Relaxed crystal structures

Bi2AsS2 (C2/m), relaxed in vdW-DF-cx:
{"group": "C2/m", "cell": {"a": 10.735, "b": 4.056, "c": 12.508, "beta": 113.25}, "sites": [["Bi", "4i", 0.084, 0, 0.3967], ["Bi", "4i", 0.2697, 0, 0.8308], ["As", "4i", 0.1163, 0, 0.007], ["S", "4i", 0.3325, 0, 0.4179], ["S", "4i", 0.4795, 0, 0.7676]]}

BiAs (R3m), relaxed in vdW-DF-cx:
{"group": "R3m", "cell": {"a": 4.187, "c": 10.815}, "sites": [["Bi", "3a", 0, 0, 0.2329], ["As", "3a", 0, 0, 0.763]]}

As2S3 (Cm), relaxed in vdW-DF-cx:
{"group": "Cm", "cell": {"a": 6.153, "b": 10.709, "c": 4.018, "beta": 121.94}, "sites": [["As", "4b", 0.1, 0.3353, 0.301], ["S", "2a", 0.6142, 0, -0.0648], ["S", "4b", 0.1529, 0.1712, -0.0276]]}

As2S3 (R3c), relaxed in vdW-DF-cx:
{"group": "R3c", "cell": {"a": 6.119, "c": 22.726}, "sites": [["As", "6a", 0, 0, 0.3026], ["As", "6a", 0, 0, 0.1365], ["S", "18b", 0.3017, -0.0319, 0.2494]]}

AsS3 (P6), relaxed in vdW-DF-cx:
{"group": "P6", "cell": {"a": 8.072, "c": 4.042}, "sites": [["As", "2b", "1/3", "2/3", 0.29], ["S", "6d", 0.3515, 0.4353, -0.0276]]}

As2S3 (Cc), relaxed in vdW-DF-cx:
{"group": "Cc", "cell": {"a": 6.18, "b": 10.603, "c": 7.171, "beta": 106.22}, "sites": [["As", "4a", 0.0565, 0.2444, 0.17], ["As", "4a", 0.0613, 0.5813, 0.1695], ["S", "4a", 0.3442, 0.914, 0.0128], ["S", "4a", 0.824, 0.0846, -0.0087], ["S", "4a", 0.8203, 0.7375, -0.0026]]}

As2Se2S (Cm), relaxed in vdW-DF-cx:
{"group": "Cm", "cell": {"a": 6.476, "b": 10.886, "c": 3.96, "beta": 123.36}, "sites": [["As", "4b", 0.1, 0.3366, 0.301], ["S", "2a", 0.6212, 0, -0.0649], ["Se", "4b", 0.1342, 0.1614, -0.0586]]}

As2S3 (P63cm), relaxed in vdW-DF-cx:
{"group": "P6_3cm", "cell": {"a": 6.077, "c": 7.461}, "sites": [["As", "4b", "1/3", "2/3", 0.159], ["S", "6c", 0.3491, 0, -0.0011]]}

As2S3 (P31m), relaxed in vdW-DF-cx:
{"group": "P31m", "cell": {"a": 6.047, "c": 4.026}, "sites": [["As", "2b", "1/3", "2/3", 0.31], ["S", "3c", 0.3569, 0, 0.0095]]}

As2S3 (P63cm), relaxed in r2SCAN+rVV10:
{"group": "P6_3cm", "cell": {"a": 6.074, "c": 7.993}, "sites": [["As", "4b", "1/3", "2/3", 0.1554], ["S", "6c", 0.3573, 0, 0.0077]]}
